Relaxed point defects in CuBe2GaS4 (I-42m)

Each is one defect in a periodic cell, named by the atoms that it adds and removes. Nearby atoms may have rearranged, and its site needn't be the most stable one. Unless it was free, the lattice is the bulk crystal's, which may come from another functional.

Zn in place of one Ga atom (Be12Cu6Ga5S24Zn, charge -1), loosely relaxed in r2SCAN:
48
Lattice="2.5382 -7.6145 -5.1012 2.5382 7.6145 -5.1012 7.6145 -2.5382 5.1012" pbc="T T T"
Be 5.114 -2.535 -7.656
Be 7.598 -0.036 -7.658
Be 5.038 2.518 -7.653
S 3.81 -3.802 -6.494
S 6.363 -1.293 -6.541
S 3.79 1.276 -6.536
Ga 5.074 -5.075 -5.101
Cu 2.547 -2.532 -5.091
Cu 7.593 -2.533 -5.111
Cu 12.68 -2.542 -5.095
Zn 5.081 -0.008 -5.11
Ga 10.13 0.002 -5.103
Cu 2.55 2.511 -5.11
Cu 7.609 2.521 -5.082
Ga 5.077 5.05 -5.103
S 3.803 -6.349 -3.72
S 6.342 -3.805 -3.709
S 11.42 -3.81 -3.708
S 3.793 -1.29 -3.671
S 8.859 -1.265 -3.722
S 6.36 1.278 -3.671
S 3.814 3.775 -3.716
Be 7.61 -5.072 -2.551
Be 5.041 -2.534 -2.552
Be 10.159 -2.504 -2.555
Be 7.598 0.027 -2.557
Be 5.111 2.517 -2.555
Be 2.556 -0.039 -2.55
Be 10.153 2.532 -2.548
Be 7.615 5.072 -2.549
S 8.885 -8.881 -1.389
S 6.334 -6.345 -1.402
S 3.802 -3.838 -1.387
S 8.889 -3.808 -1.395
S 1.259 -1.277 -1.372
S 6.348 -1.274 -1.386
S 3.807 1.266 -1.381
S 8.894 1.266 -1.379
S 6.349 3.818 -1.379
Ga 7.623 -2.539 0.001
Cu 5.082 -0.005 -0.001
Ga 7.624 2.542 -0.003
S 8.872 -6.339 1.374
S 6.348 -3.809 1.394
S 3.821 -1.282 1.376
S 8.894 -1.276 1.401
S 6.345 1.268 1.388
Be 7.625 0.001 2.549

Zn in place of one Ga atom (Be12Cu6Ga5S24Zn, charge +1), loosely relaxed in r2SCAN:
48
Lattice="2.5382 -7.6145 -5.1012 2.5382 7.6145 -5.1012 7.6145 -2.5382 5.1012" pbc="T T T"
Be 5.106 -2.559 -7.675
S 6.457 -1.364 -6.597
S 3.79 -3.779 -6.491
S 3.464 0.723 -5.901
Ga 5.07 -5.097 -5.177
Cu 12.672 -2.551 -5.094
Cu 7.689 -2.507 -5.07
Ga 10.125 -0.054 -5.076
Zn 5.561 -0.009 -5.099
S 3.453 -0.772 -4.262
S 6.373 -3.845 -3.778
S 3.847 3.79 -3.754
S 3.806 -6.338 -3.726
S 11.427 -3.811 -3.674
S 8.93 -1.3 -3.609
S 6.468 1.325 -3.59
Be 2.863 -4.735 -2.89
Be 5.116 -7.669 -2.569
Be 7.537 -5.166 -2.593
Be 2.436 0.177 -2.637
Be 10.058 -2.736 -2.452
Be 7.695 0.03 -2.51
Be 5.127 2.564 -2.549
Be 7.612 5.079 -2.538
Be 5.429 -2.84 -2.298
S 3.81 1.273 -1.454
S 8.866 -8.885 -1.362
S 6.312 -6.397 -1.379
S 8.706 -3.929 -1.398
S 3.859 -3.773 -1.399
S 6.349 -1.26 -1.408
S 1.304 -1.213 -1.429
S 6.374 3.823 -1.367
S 8.961 1.28 -1.34
Cu 5.062 0.011 -0.054
Cu 5.115 -5.084 0.011
Cu 10.072 -5.12 -0.009
Ga 2.532 -2.48 -0.007
Ga 7.588 -2.53 0.037
Cu 10.123 -0.008 0.038
Ga 7.63 2.544 0.016
S 3.855 -1.262 1.349
S 8.866 -6.344 1.422
S 6.342 -3.803 1.417
S 8.728 -1.145 1.427
S 6.304 1.269 1.361
Be 7.622 -5.028 2.59
Be 7.511 0.061 2.59

Zn in place of one Ga atom (Be12Cu6Ga5S24Zn, atomic moments summing to 0.9 μB), loosely relaxed in r2SCAN:
48
Lattice="2.5382 -7.6145 -5.1012 2.5382 7.6145 -5.1012 7.6145 -2.5382 5.1012" pbc="T T T"
Be 7.609 -0.029 -7.66
Be 5.051 2.525 -7.655
Be 5.102 -2.538 -7.649
S 3.807 -3.806 -6.491
S 6.356 -1.283 -6.536
S 3.795 1.274 -6.539
Ga 5.078 -5.081 -5.096
Cu 2.561 -2.523 -5.096
Cu 7.589 -2.523 -5.13
Cu 12.687 -2.541 -5.099
Zn 5.076 0.003 -5.079
Ga 10.142 0.003 -5.099
Cu 2.565 2.506 -5.125
Cu 7.614 2.518 -5.088
Ga 5.086 5.051 -5.096
S 3.805 -6.351 -3.715
S 6.342 -3.805 -3.705
S 11.427 -3.808 -3.704
S 3.792 -1.288 -3.663
S 8.863 -1.266 -3.718
S 6.367 1.283 -3.662
S 3.816 3.778 -3.709
Be 10.155 -2.518 -2.554
Be 7.614 -5.076 -2.548
Be 5.045 -2.533 -2.544
Be 2.555 -0.038 -2.539
Be 7.597 0.02 -2.548
Be 5.105 2.511 -2.546
S 8.886 -8.888 -1.386
S 6.339 -6.345 -1.397
S 3.808 -3.842 -1.382
S 8.893 -3.811 -1.395
S 1.26 -1.282 -1.367
S 6.35 -1.276 -1.382
S 3.811 1.26 -1.378
S 8.9 1.261 -1.374
S 6.348 3.816 -1.375
Ga 7.625 -2.542 0.005
Cu 5.09 -0.006 -0.003
Ga 7.626 2.538 0.019
S 8.885 -6.34 1.377
S 6.353 -3.815 1.396
S 3.823 -1.279 1.382
S 8.894 -1.279 1.404
S 6.349 1.261 1.396
Be 5.082 -2.539 2.55
Be 7.628 -5.083 2.553
Be 7.626 -0.005 2.556
